Relaxed structures from a DFT study of WF6 adsorbed on amorphous Al2O3 with 7.2 F per nm²

They can include metastable forms and reference structures, such as a clean host or a free molecule. Learned potentials proposed many of the starting structures, and made any amorphous part.

A slab (Al36F14H6O53W), relaxed in r2SCAN+rVV10 with the first 52 atoms held:
110
Lattice="10.3634 0 0 -0.0736 10.699 0 0 0 32" pbc="T T F"
H 0.559 4.656 5
H 9.607 0.713 5.199
H 5.632 10.403 5.731
O 0.467 5.129 5.829
O 9.748 10.666 5.761
H 9.216 6.821 6.071
O 5.081 10.394 6.52
H 5.85 3.325 6.611
H 1.074 0.032 6.696
O 8.667 6.339 6.703
O 9.895 2.857 6.856
O 7.309 9.059 6.923
O 7.394 1.112 7.008
O 5.21 2.731 7.013
O 2.407 3.369 7.13
Al 9.449 4.684 7.081
Al 1.776 5.05 7.104
O 2.843 6.349 7.106
Al 8.641 10.293 7.097
O 1.708 0.529 7.281
Al 1.059 2.227 7.485
Al 5.694 1.061 7.626
O 7.882 4.029 7.639
O 9.609 8.793 7.656
Al 8.473 2.212 7.85
Al 5.698 9.097 7.78
Al 8.071 7.673 7.858
O 3.776 9.044 8.201
Al 3.864 3.176 8.336
O 0.419 4.942 8.326
O 9.387 0.712 8.424
Al 3.141 7.388 8.432
O 4.031 1.361 8.509
O 6.329 7.542 8.528
Al 2.936 10.63 8.5
O 5.972 10.427 8.972
Al 6.879 4.149 9.114
O 0.801 2.328 9.245
O 5.134 4.168 9.174
Al 10.305 8.272 9.16
O 1.593 7.613 9.329
O 9.011 7.104 9.36
O 7.605 2.534 9.503
O 2.728 4.054 9.619
Al 0.226 0.58 9.739
O 4.096 6.629 9.674
Al 0.954 4.024 9.782
O 1.936 10.629 9.955
O 7.274 5.504 10.122
Al 5.875 6.843 10.183
O 9.971 9.604 10.252
Al 4.009 4.947 10.604
Al 8.875 5.946 10.697
Al 5.918 10.073 10.662
O 10.054 4.596 10.884
Al 1.983 7.268 11.046
Al 8.159 1.827 11.062
O 6.34 8.374 11.211
O 9.845 1.251 11.274
O 7.049 0.512 11.511
O 2.466 5.648 11.513
O 5.211 5.717 11.647
Al 2.638 10.433 11.642
O 4.48 10.573 11.585
O 0.308 7.492 11.667
Al 10.076 9.209 11.927
O 2.813 8.538 11.966
O 2.38 1.494 12.154
O 8.055 3.193 12.166
O 5.277 2.501 12.314
O 8.606 5.956 12.487
O 0.981 10.208 12.569
Al 9.539 4.281 12.711
Al 5.714 0.72 12.837
Al 0.648 1.254 12.763
F 0.377 2.995 12.945
O 8.799 8.592 12.942
Al 3.635 2.365 13
Al 7.016 8.499 12.953
Al 6.677 3.15 13.292
Al 2.249 5.257 13.25
Al 9.949 6.975 13.32
Al 5.105 5.937 13.383
O 3.229 3.911 13.53
O 0.536 5.435 13.465
Al 2.76 8.164 13.717
O 6.288 9.898 13.743
O 3.457 6.537 13.848
O 6.451 7.07 13.835
F 9.61 0.917 13.977
F 4.222 1.022 13.98
O 6.149 4.652 14.027
F 1.067 7.842 14.108
O 6.745 1.642 14.181
O 8.706 4.236 14.325
Al 7.602 5.714 14.351
F 1.324 1.433 14.633
F 3.374 9.339 14.67
F 8.966 6.824 14.832
Al 6.795 0.201 15.158
F 0.374 9.85 15.451
F 8.34 10.592 15.721
W 10.288 0.853 15.959
Al 9.107 4.139 16.002
O 9.363 2.367 16.169
F 7.686 5.155 16.268
F 5.889 0.1 16.518
F 0.043 4.795 16.756
F 1.374 1.38 16.931
F 9.836 0.152 17.59

A slab (Al36F8H6O53), relaxed in r2SCAN+rVV10 with the first 52 atoms held:
103
Lattice="10.3634 0 0 -0.0736 10.699 0 0 0 28" pbc="T T F"
H 0.559 4.656 5
H 9.607 0.713 5.199
H 5.632 10.403 5.731
O 0.467 5.129 5.829
O 9.748 10.666 5.761
H 9.216 6.821 6.071
O 5.081 10.394 6.52
H 5.85 3.325 6.611
H 1.074 0.032 6.696
O 8.667 6.339 6.703
O 9.895 2.857 6.856
O 7.309 9.059 6.923
O 7.394 1.112 7.008
O 5.21 2.731 7.013
O 2.407 3.369 7.13
Al 9.449 4.684 7.081
Al 1.776 5.05 7.104
O 2.843 6.349 7.106
Al 8.641 10.293 7.097
O 1.708 0.529 7.281
Al 1.059 2.227 7.485
Al 5.694 1.061 7.626
O 7.882 4.029 7.639
O 9.609 8.793 7.656
Al 8.473 2.212 7.85
Al 5.698 9.097 7.78
Al 8.071 7.673 7.858
O 3.776 9.044 8.201
Al 3.864 3.176 8.336
O 0.419 4.942 8.326
O 9.387 0.712 8.424
Al 3.141 7.388 8.432
O 4.031 1.361 8.509
O 6.329 7.542 8.528
Al 2.936 10.63 8.5
O 5.972 10.427 8.972
Al 6.879 4.149 9.114
O 0.801 2.328 9.245
O 5.134 4.168 9.174
Al 10.305 8.272 9.16
O 1.593 7.613 9.329
O 9.011 7.104 9.36
O 7.605 2.534 9.503
O 2.728 4.054 9.619
Al 0.226 0.58 9.739
O 4.096 6.629 9.674
Al 0.954 4.024 9.782
O 1.936 10.629 9.955
O 7.274 5.504 10.122
Al 5.875 6.843 10.183
O 9.971 9.604 10.252
Al 4.009 4.947 10.604
Al 8.882 5.922 10.69
Al 5.919 10.094 10.655
O 10.06 4.541 10.927
Al 8.049 1.914 11.08
Al 1.983 7.26 11.059
O 9.734 1.314 11.21
O 6.382 8.472 11.284
O 6.904 0.646 11.501
O 2.473 5.646 11.565
O 5.207 5.943 11.637
Al 2.616 10.478 11.637
O 4.441 10.583 11.565
O 0.327 7.521 11.704
O 2.267 1.649 11.923
O 4.761 3.334 11.882
Al 10.105 9.211 11.941
O 2.718 8.609 11.98
O 7.878 3.337 12.091
Al 0.62 1.405 12.447
O 8.594 6.022 12.433
O 0.896 10.377 12.607
Al 3.449 2.61 12.812
Al 9.408 4.345 12.812
Al 5.6 0.593 12.883
Al 6.282 3.489 12.9
O 8.844 8.662 13.002
Al 7.066 8.655 13.088
F 0.018 2.772 13.279
Al 2.17 5.275 13.32
Al 5.11 6.218 13.353
Al 9.852 6.995 13.351
O 0.454 5.469 13.484
F 3.99 1.141 13.64
Al 2.684 8.207 13.733
O 6.224 1.983 13.783
O 2.741 3.768 13.788
O 3.398 6.59 13.852
O 6.5 10.162 13.865
O 5.988 4.831 13.981
O 6.448 7.237 13.953
F 0.998 7.957 14.171
O 8.567 4.314 14.37
F 3.432 9.428 14.525
Al 7.464 5.723 14.62
F 8.875 6.851 14.879
Al 6.808 0.978 15.165
O 8.094 1.887 15.784
Al 8.535 3.525 15.947
F 5.64 0.512 16.229
F 7.359 4.995 16.282
F 9.794 3.876 16.947
